Relaxed structures from a DFT study of these cases:
- solid Hf(C5Me5)(iPr-famd)Cl2; molecular crystal, 4 formula units per primitive cell, hypothetical packing copied from the Zr analogue, an ordered model of a disordered crystal
- gaseous Hf(C5Me5)(iPr-famd)Cl2; 4 formula units per primitive cell, hypothetical packing copied from the Zr analogue, an ordered model of a disordered crystal

They can include metastable forms, forms that only their symmetry keeps from distorting, and reference structures, such as a clean host or a free molecule. Many lattices were held, and may come from another functional.

The crystal (HfC17H30N2Cl2), relaxed in rev-vdW-DF2 with the lattice free:
{"group": "P2_12_12_1", "cell": {"a": 9.289, "b": 14.162, "c": 15.078}, "sites": [["C", "4a", 0.0182, 0.9253, 0.0096], ["C", "4a", 0.0346, 0.0776, 0.4685], ["C", "4a", 0.0625, 0.3678, 0.984], ["C", "4a", 0.092, 0.6665, 0.6867], ["C", "4a", 0.1027, 0.6346, 0.4567], ["C", "4a", 0.1173, 0.5442, 0.02], ["C", "4a", 0.1281, 0.0727, 0.8073], ["C", "4a", 0.1352, 0.4566, 0.4992], ["C", "4a", 0.1462, 0.0779, 0.7065], ["C", "4a", 0.1471, 0.2519, 0.2897], ["C", "4a", 0.1601, 0.4504, 0.9983], ["C", "4a", 0.1726, 0.2567, 0.1895], ["C", "4a", 0.1876, 0.5504, 0.4854], ["C", "4a", 0.228, 0.1427, 0.8542], ["C", "4a", 0.228, 0.1618, 0.1549], ["C", "4a", 0.2442, 0.602, 0.0211], ["C", "4a", 0.2475, 0.7067, 0.0353], ["Cl", "4a", 0.0593, 0.4983, 0.2344], ["Cl", "4a", 0.1104, 0.3815, 0.723], ["H", "4a", 0.012, 0.1268, 0.0272], ["H", "4a", 0.0352, 0.3618, 0.913], ["H", "4a", 0.0386, 0.875, 0.4787], ["H", "4a", 0.0387, 0.1474, 0.437], ["H", "4a", 0.0396, 0.8987, 0.0772], ["H", "4a", 0.0397, 0.7268, 0.72], ["H", "4a", 0.0442, 0.8683, 0.9625], ["H", "4a", 0.0629, 0.1992, 0.3041], ["H", "4a", 0.0687, 0.2726, 0.1572], ["H", "4a", 0.0724, 0.028, 0.6738], ["H", "4a", 0.0885, 0.0835, 0.5334], ["H", "4a", 0.0936, 0.9839, 0.9974], ["H", "4a", 0.0986, 0.0289, 0.4273], ["H", "4a", 0.1123, 0.644, 0.3842], ["H", "4a", 0.1136, 0.321, 0.3159], ["H", "4a", 0.1141, 0.3011, 0.0037], ["H", "4a", 0.123, 0.1499, 0.6824], ["H", "4a", 0.1419, 0.6995, 0.4889], ["H", "4a", 0.1445, 0.2692, 0.5548], ["H", "4a", 0.1491, 0.1058, 0.1689], ["H", "4a", 0.1558, 0.0004, 0.8289], ["H", "4a", 0.1591, 0.8725, 0.3369], ["H", "4a", 0.1704, 0.8579, 0.6879], ["H", "4a", 0.172, 0.7294, 0.0874], ["H", "4a", 0.2043, 0.2159, 0.834], ["H", "4a", 0.2158, 0.1379, 0.9268], ["H", "4a", 0.2181, 0.7441, 0.9736], ["H", "4a", 0.2424, 0.9397, 0.1874], ["H", "4a", 0.2465, 0.2297, 0.324], ["H", "4a", 0.2476, 0.1643, 0.0829], ["Hf", "4a", 0.2259, 0.5113, 0.6444], ["N", "4a", 0.0226, 0.587, 0.6665], ["N", "4a", 0.2309, 0.6654, 0.6651]]}

A free molecule (17 C, 2 Cl, 30 H, 1 Hf and 2 N atoms), relaxed in rev-vdW-DF2:
52
pbc="F F F"
H 1.811 2.348 2.885
H 3.515 2.43 2.379
H 2.688 0.852 2.475
H 1.67 3.611 -0.711
H 2.938 4.061 0.462
H 1.233 4.041 0.97
H -2.637 -0.094 2.687
H -3.975 1.085 2.652
H -2.323 1.627 3.027
H -2.516 3.359 1.072
H -4.15 2.764 0.697
H -2.893 2.758 -0.57
H -2.936 -1.991 -0.538
H -2.247 -1.899 1.101
H -2.318 -3.458 0.251
H -1.064 -2.176 -3.91
H -2.385 -2.38 -2.748
H -1.288 -3.741 -3.094
H -0.32 -1.107 2.184
H 1.445 -1.266 2.085
H 0.431 -2.718 2.233
H 2.083 -3.12 -3.393
H 2.686 -1.457 -3.175
H 1.203 -1.746 -4.1
H 3.025 -0.905 0.631
H 3.414 -0.852 -1.102
H 3.491 -2.393 -0.22
H 2.907 1.613 0.1
H -3.28 0.474 0.335
H -0.382 2.42 1.744
Cl -2.009 0.604 -2.497
Cl 1.489 1.244 -2.621
N 0.911 1.29 0.465
N -1.278 0.887 0.546
C 2.56 1.91 2.204
C 1.981 3.531 0.34
C -2.913 0.933 2.406
C -3.079 2.602 0.502
C -2.139 -2.376 0.117
C -1.339 -2.646 -2.955
C 0.495 -1.719 1.769
C 1.777 -2.072 -3.221
C 2.925 -1.45 -0.319
C 2.129 2.058 0.741
C -2.666 1.183 0.914
C -0.26 1.607 1.005
C -0.78 -2.131 -0.462
C -0.43 -2.224 -1.843
C 0.406 -1.825 0.278
C 0.974 -1.968 -1.961
C 1.49 -1.722 -0.651
Hf -0.069 0.146 -1.164

A free molecule (17 C, 2 Cl, 30 H, 1 Hf and 2 N atoms), relaxed in rev-vdW-DF2:
52
pbc="F F F"
H 2.852 -1.735 2.47
H 4.283 -0.695 2.283
H 3.434 -1.31 0.839
H 1.581 1.772 3.262
H 3.197 1.162 3.712
H 1.766 0.132 3.952
H -1.553 -3.375 0.481
H -2.727 -3.635 1.8
H -1.009 -3.367 2.178
H -1.729 -1.38 3.729
H -3.433 -1.646 3.293
H -2.688 -0.047 3.019
H 2.901 -0.083 -1.189
H 2.875 1.692 -1.308
H 3.024 0.705 -2.776
H -0.112 -2.52 -1.35
H 1.414 -1.868 -0.721
H 1.247 -2.221 -2.455
H 1.604 3.467 -2.069
H -0.076 3.975 -2.306
H 0.847 3.313 -3.675
H -2.553 -1.269 -3.149
H -3.226 -0.438 -1.728
H -2.174 -1.855 -1.515
H -2.257 3.205 -2.433
H -3.264 1.748 -2.392
H -2.394 2.185 -3.884
H 2.885 1.097 1.255
H -2.918 -1.317 0.894
H 0.423 -1.397 2.629
Cl -2.696 1.748 0.556
Cl 0.581 3.119 0.757
N 1.114 0.056 1.215
N -0.94 -0.798 1.09
C 3.293 -0.928 1.862
C 2.223 0.88 3.283
C -1.829 -3.072 1.502
C -2.508 -1.131 2.99
C 2.534 0.762 -1.788
C 0.715 -1.832 -1.57
C 0.669 3.218 -2.589
C -2.33 -0.947 -2.116
C -2.325 2.164 -2.782
C 2.401 0.318 1.868
C -2.09 -1.564 1.579
C 0.224 -0.787 1.729
C 1.044 0.723 -1.931
C 0.22 -0.442 -1.825
C 0.207 1.831 -2.262
C -1.131 -0.05 -2.084
C -1.14 1.354 -2.353
Hf -0.453 1.084 0.023
